Relaxed structures: P63mc ZnO(10-10) on P21/c HfO2(10-1)

2 cells of ZnO(10-10) on 1 of HfO2(10-1), with [0001] along [010]; the film is strained by +3.7% and −0.6% in the plane and −2.0% along its normal. The learned potential PET-MAD placed the film on the substrate, for up to three pairs of terminations. DFT then relaxed up to 6 Å on each side of the interface, with the rest of the substrate held and the rest of the film rigid, and the same atoms of each slab alone.

The strained slab of P63mc ZnO(10-10) alone (32 O and 32 Zn atoms), relaxed in r2SCAN+rVV10:
64
Lattice="5.1704 0 0 0 6.7011 0 0 0 33.6" pbc="T T F"
O 3.086 2.999 6.843
O 3.086 6.349 6.844
Zn 4.92 2.999 7.118
Zn 4.92 6.349 7.118
O 0.517 1.324 7.646
Zn 2.497 1.324 7.554
O 0.517 4.674 7.647
Zn 2.497 4.674 7.554
O 3.097 1.32 9.524
O 3.095 4.671 9.525
Zn 5.064 1.321 9.573
Zn 5.064 4.672 9.573
O 0.518 2.997 10.372
Zn 2.509 2.994 10.363
O 0.519 6.347 10.372
Zn 2.509 6.346 10.363
Zn 5.078 2.992 12.247
Zn 5.078 6.342 12.247
O 3.093 2.996 12.262
O 3.093 6.346 12.262
O 0.508 1.319 13.108
Zn 2.493 1.318 13.123
O 0.508 4.67 13.108
Zn 2.493 4.669 13.123
O 3.093 1.321 15.005
Zn 5.078 1.317 14.991
O 3.093 4.671 15.005
Zn 5.078 4.667 14.991
O 0.508 2.994 15.852
Zn 2.493 2.993 15.866
O 0.508 6.345 15.852
Zn 2.493 6.344 15.866
O 3.093 2.996 17.749
Zn 5.078 2.992 17.734
O 3.093 6.346 17.749
Zn 5.078 6.342 17.734
O 0.508 1.319 18.595
Zn 2.493 1.318 18.609
O 0.508 4.67 18.595
Zn 2.493 4.669 18.609
O 3.093 1.321 20.492
Zn 5.078 1.317 20.478
O 3.093 4.671 20.492
Zn 5.078 4.667 20.478
O 0.508 2.994 21.339
O 0.508 6.345 21.339
Zn 2.493 2.993 21.353
Zn 2.493 6.344 21.353
O 3.107 2.998 23.228
Zn 5.096 2.995 23.238
O 3.107 6.348 23.228
Zn 5.096 6.345 23.238
Zn 2.48 1.322 24.028
Zn 2.48 4.673 24.028
O 0.512 1.321 24.074
O 0.512 4.671 24.074
O 3.103 1.324 25.954
Zn 5.083 1.323 26.046
O 3.103 4.675 25.954
Zn 5.083 4.673 26.046
Zn 2.335 2.999 26.482
Zn 2.335 6.35 26.482
O 0.501 2.999 26.757
O 0.501 6.349 26.757
